Relaxed structures from a DFT study of the aqueous cleavage of the Sn-O bond of Sn(OH)3-OZn(OH)(H2O)2 (a cluster model of an oxide of In, Ga, Zn or Sn, such as IGZO or ITO) by oxalic acid; 3 further explicit waters

They can include metastable forms and fragments. Learned potentials proposed many of the starting structures.

The reactants' complex (2 C, 16 H, 14 O, 1 Sn and 1 Zn atoms, singlet), relaxed in B3LYP-D4 in a continuum of water:
34
pbc="F F F"
O -1.068 -0.529 2.717
Zn 0.282 0.508 1.686
O 1.511 -0.909 1.002
O 1.196 1.926 2.732
O -0.558 1.403 0.109
Sn -1.767 0.49 -1.227
O -3.257 -0.323 -0.233
O -2.349 2.028 -2.315
O -0.645 -0.783 -2.238
O 0.134 -3.145 0.677
C -1.09 -3.032 0.424
O -1.918 -2.325 1.078
C -1.643 -3.803 -0.788
O -2.177 -4.912 -0.57
O -1.501 -3.248 -1.919
O 2.767 3.252 1.142
O 1.922 -0.292 -1.581
O 1.57 2.358 -1.15
H -1.417 -1.287 2.128
H 1.776 -0.715 0.062
H 1.02 -1.781 0.958
H 1.7 1.609 3.499
H 1.834 2.479 2.168
H -2.918 -1.125 0.24
H -2.756 1.751 -3.155
H -0.952 -1.736 -2.089
H 2.572 -0.743 -2.141
H 0.173 1.893 -0.374
H 2.67 4.215 1.206
H -1.841 -0.02 3.008
H 1.023 -0.552 -1.919
H 2.399 3.008 0.257
H 1.472 2.888 -1.955
H 1.839 1.449 -1.44

The products' complex (2 C, 16 H, 14 O, 1 Sn and 1 Zn atoms, singlet), relaxed in B3LYP-D4 in a continuum of water:
34
pbc="F F F"
O 2.391 0.514 -3.421
Zn 1.263 0.351 -1.868
O 1.688 -1.381 -0.922
O -0.606 0.271 -2.667
O 1.278 1.883 -0.568
Sn -0.207 -0.434 2.283
O 0.475 1.448 1.868
O -0.007 -0.56 4.275
O 1.521 -1.336 1.67
O -1.322 -2.254 2.124
C -1.851 -2.505 0.972
O -2.505 -3.502 0.694
C -1.598 -1.409 -0.114
O -0.946 -0.375 0.283
O -2.006 -1.576 -1.263
O 0.434 0.061 -5.158
O -1.837 2.916 1.904
O -2.196 0.448 2.723
H -0.908 2.607 1.773
H -2.233 1.419 2.45
H 1.643 -1.378 0.093
H -1.193 -0.424 -2.272
H -0.482 0.078 -3.631
H 1.117 1.753 2.529
H 2.124 2.357 -0.523
H 1.587 -2.244 2.006
H 1.266 0.234 -4.62
H 0.829 -0.998 4.506
H 2.794 1.391 -3.489
H 0.553 -0.821 -5.543
H 0.999 1.7 0.387
H -2.179 3.092 1.014
H 2.558 -1.737 -1.16
H -2.445 0.408 3.662
